Relaxed structures: P-3m1 PdTe2(0001) on P42/mmc PtS(101)

7 cells of PdTe2(0001) on 4 of PtS(101), with [1-100] along [010]; the film is strained by −0.8% and −1.0% in the plane and +1.4% along its normal. The learned potential PET-MAD placed the film on the substrate, for up to three pairs of terminations. DFT then relaxed up to 6 Å on each side of the interface, with the rest of the substrate held and the rest of the film rigid, and the same atoms of each slab alone.

The interface (21 Pd, 64 Pt, 64 S and 42 Te atoms), relaxed in r2SCAN+rVV10:
191
Lattice="-6.9529 0 0 -3.4764 -14.0792 0 0 0 51.2" pbc="T T F"
S -6.953 -10.632 6.669
S -3.477 -10.632 6.669
S -6.953 -3.592 6.669
S -3.477 -3.592 6.669
Pt -8.692 -11.939 7.46
Pt -5.215 -11.939 7.46
Pt -6.95 -8.526 7.476
Pt -3.474 -8.526 7.476
Pt -5.215 -4.899 7.46
Pt -1.739 -4.899 7.46
Pt -6.95 -1.486 7.476
Pt -3.474 -1.486 7.476
S -6.952 -13.318 8.124
S -3.476 -13.318 8.124
S -6.952 -6.278 8.124
S -3.476 -6.278 8.124
S -6.951 -8.957 9.679
S -3.475 -8.957 9.679
S -6.951 -1.918 9.679
S -3.475 -1.918 9.679
Pt -6.953 -13.809 10.398
Pt -3.476 -13.809 10.398
Pt -8.689 -10.298 10.394
Pt -5.213 -10.298 10.394
Pt -6.953 -6.769 10.398
Pt -3.476 -6.769 10.398
Pt -5.213 -3.258 10.394
Pt -1.736 -3.258 10.394
S -6.951 -11.628 11.155
S -3.475 -11.628 11.155
S -6.951 -4.588 11.155
S -3.475 -4.588 11.155
S -6.953 -7.253 12.661
S -3.476 -7.253 12.661
S -6.953 -0.214 12.661
S -3.476 -0.214 12.661
Pt -6.953 -12.104 13.416
Pt -3.476 -12.104 13.416
Pt -8.691 -8.584 13.416
Pt -5.215 -8.584 13.416
Pt -6.953 -5.064 13.416
Pt -3.476 -5.064 13.416
Pt -5.215 -1.545 13.416
Pt -1.738 -1.545 13.416
S -6.953 -9.915 14.172
S -3.476 -9.915 14.172
S -6.953 -2.875 14.172
S -3.476 -2.875 14.172
S -6.953 -12.576 15.684
S -3.476 -12.576 15.684
S -6.953 -5.537 15.684
S -3.476 -5.537 15.684
Pt -8.691 -13.907 16.439
Pt -5.215 -13.907 16.439
Pt -6.953 -10.387 16.439
Pt -3.476 -10.387 16.439
Pt -5.215 -6.867 16.439
Pt -1.738 -6.867 16.439
Pt -6.953 -3.348 16.439
Pt -3.476 -3.348 16.439
S -6.953 -8.198 17.195
S -3.476 -8.198 17.195
S -6.953 -1.158 17.195
S -3.476 -1.158 17.195
S -6.953 -10.859 18.707
S -3.476 -10.859 18.707
S -6.953 -3.82 18.707
S -3.476 -3.82 18.707
Pt -8.691 -12.19 19.462
Pt -5.215 -12.19 19.462
Pt -6.953 -8.67 19.462
Pt -3.476 -8.67 19.462
Pt -5.215 -5.151 19.462
Pt -1.738 -5.151 19.462
Pt -6.953 -1.631 19.462
Pt -3.476 -1.631 19.462
S -6.953 -13.521 20.218
S -3.476 -13.521 20.218
S -6.953 -6.481 20.218
S -3.476 -6.481 20.218
S -6.953 -9.143 21.73
S -3.476 -9.143 21.73
S -6.953 -2.103 21.73
S -3.476 -2.103 21.73
Pt -6.953 -13.993 22.485
Pt -3.476 -13.993 22.485
Pt -8.691 -10.473 22.485
Pt -5.215 -10.473 22.485
Pt -6.953 -6.953 22.485
Pt -3.476 -6.953 22.485
Pt -5.215 -3.434 22.485
Pt -1.738 -3.434 22.485
S -6.953 -11.804 23.241
S -3.476 -11.804 23.241
S -6.953 -4.764 23.241
S -3.476 -4.764 23.241
S -6.964 -0.4 24.745
S -6.967 -7.423 24.762
S -3.485 -7.432 24.752
S -3.483 -0.387 24.757
Pt -6.957 -12.256 25.511
Pt -3.507 -12.276 25.481
Pt -8.699 -8.761 25.533
Pt -5.226 -8.747 25.549
Pt -6.991 -5.227 25.533
Pt -3.48 -5.237 25.508
Pt -5.222 -1.718 25.546
Pt -1.745 -1.723 25.54
S -6.959 -10.089 26.307
S -3.488 -10.1 26.295
S -6.962 -3.062 26.309
S -3.482 -3.066 26.305
S -3.525 -12.817 27.677
S -7.01 -12.748 27.747
S -3.536 -5.764 27.74
S -7.037 -5.708 27.803
Pt -5.288 -7.149 28.318
Pt -5.258 -0.108 28.252
Pt -1.803 -7.139 28.413
Pt -1.794 -0.073 28.355
Pt -3.53 -10.729 28.585
Pt -7.098 -10.578 28.613
Pt -3.557 -3.63 28.62
Pt -7.096 -3.475 28.61
S -3.564 -8.497 29.083
S -3.533 -1.417 29.067
S -6.987 -1.292 29.146
S -6.988 -8.399 29.206
Te -3.958 -12.145 30.881
Te -4.005 -4.546 31.104
Te -7.516 -10.725 31.24
Te -7.568 -2.938 31.285
Te -7.601 -6.6 31.498
Te -4.066 -0.644 31.479
Te -4.109 -8.53 31.626
Pd -8.798 -12.6 32.577
Pd -5.239 -10.666 32.694
Pd -5.256 -2.681 32.655
Pd -1.798 -0.758 32.706
Pd -8.724 -8.639 32.794
Pd -1.875 -4.675 32.813
Pd -5.338 -6.595 32.871
Te -6.413 -12.762 33.991
Te -6.447 -0.563 33.963
Te -2.951 -10.654 34.146
Te -6.51 -4.597 34.132
Te -6.456 -8.782 34.203
Te -3.053 -2.707 34.222
Te -3.028 -6.621 34.252
Te -4.094 -12.683 36.569
Te -7.57 -10.671 36.569
Te -4.094 -8.66 36.569
Te -7.57 -6.649 36.569
Te -4.094 -4.637 36.569
Te -7.57 -2.626 36.569
Te -4.094 -0.615 36.569
Pd -8.727 -12.681 37.962
Pd -5.251 -10.669 37.962
Pd -8.727 -8.658 37.962
Pd -5.251 -6.647 37.962
Pd -1.775 -4.636 37.962
Pd -5.251 -2.624 37.962
Pd -1.774 -0.613 37.962
Te -6.407 -12.68 39.353
Te -2.931 -10.669 39.353
Te -6.407 -8.658 39.353
Te -2.931 -6.647 39.353
Te -6.407 -4.635 39.353
Te -2.931 -2.624 39.353
Te -6.407 -0.613 39.353
Te -4.086 -12.681 41.834
Te -7.563 -10.67 41.834
Te -4.086 -8.658 41.834
Te -7.563 -6.647 41.834
Te -4.086 -4.636 41.834
Te -7.563 -2.625 41.834
Te -4.086 -0.613 41.834
Pd -8.718 -12.68 43.199
Pd -5.242 -10.668 43.199
Pd -8.718 -8.657 43.199
Pd -5.242 -6.646 43.199
Pd -1.765 -4.635 43.199
Pd -5.242 -2.623 43.199
Pd -1.765 -0.612 43.199
Te -6.398 -12.68 44.591
Te -2.921 -10.669 44.591
Te -6.398 -8.657 44.591
Te -2.921 -6.646 44.591
Te -6.398 -4.635 44.591
Te -2.921 -2.624 44.591
Te -6.398 -0.612 44.591

The strained slab of P-3m1 PdTe2(0001) alone (21 Pd and 42 Te atoms), relaxed in r2SCAN+rVV10:
63
Lattice="-6.9529 0 0 -3.4764 -14.0792 0 0 0 26.88" pbc="T T F"
Te -4.105 -12.682 6.811
Te -7.581 -10.672 6.811
Te -4.104 -8.659 6.812
Te -7.58 -6.65 6.81
Te -4.106 -4.638 6.811
Te -7.582 -2.626 6.812
Te -4.105 -0.613 6.812
Pd -8.739 -12.682 8.204
Pd -5.262 -10.671 8.203
Pd -8.738 -8.661 8.202
Pd -5.262 -6.65 8.203
Pd -1.786 -4.638 8.202
Pd -5.263 -2.627 8.203
Pd -1.785 -0.614 8.204
Te -6.419 -12.682 9.567
Te -2.943 -10.671 9.568
Te -6.42 -8.66 9.567
Te -2.943 -6.651 9.567
Te -6.419 -4.638 9.567
Te -2.943 -2.626 9.567
Te -6.419 -0.614 9.568
Te -4.096 -12.676 12.047
Te -7.572 -10.665 12.047
Te -4.096 -8.654 12.047
Te -7.572 -6.642 12.047
Te -4.096 -4.631 12.047
Te -7.572 -2.62 12.047
Te -4.096 -0.608 12.047
Pd -8.729 -12.674 13.44
Pd -5.253 -10.663 13.44
Pd -8.729 -8.652 13.44
Pd -5.253 -6.641 13.44
Pd -1.777 -4.629 13.44
Pd -5.253 -2.618 13.44
Pd -1.777 -0.607 13.44
Te -6.409 -12.674 14.832
Te -2.933 -10.663 14.832
Te -6.409 -8.652 14.832
Te -2.933 -6.64 14.832
Te -6.409 -4.629 14.832
Te -2.933 -2.618 14.832
Te -6.409 -0.606 14.832
Te -4.088 -12.675 17.313
Te -7.565 -10.664 17.313
Te -4.088 -8.652 17.313
Te -7.565 -6.641 17.313
Te -4.088 -4.63 17.313
Te -7.565 -2.618 17.313
Te -4.088 -0.607 17.313
Pd -8.72 -12.673 18.678
Pd -5.244 -10.662 18.678
Pd -8.72 -8.651 18.678
Pd -5.244 -6.64 18.678
Pd -1.767 -4.628 18.678
Pd -5.244 -2.617 18.678
Pd -1.767 -0.606 18.678
Te -6.4 -12.674 20.07
Te -2.923 -10.663 20.07
Te -6.4 -8.651 20.07
Te -2.923 -6.64 20.07
Te -6.4 -4.628 20.07
Te -2.923 -2.617 20.07
Te -6.4 -0.606 20.07
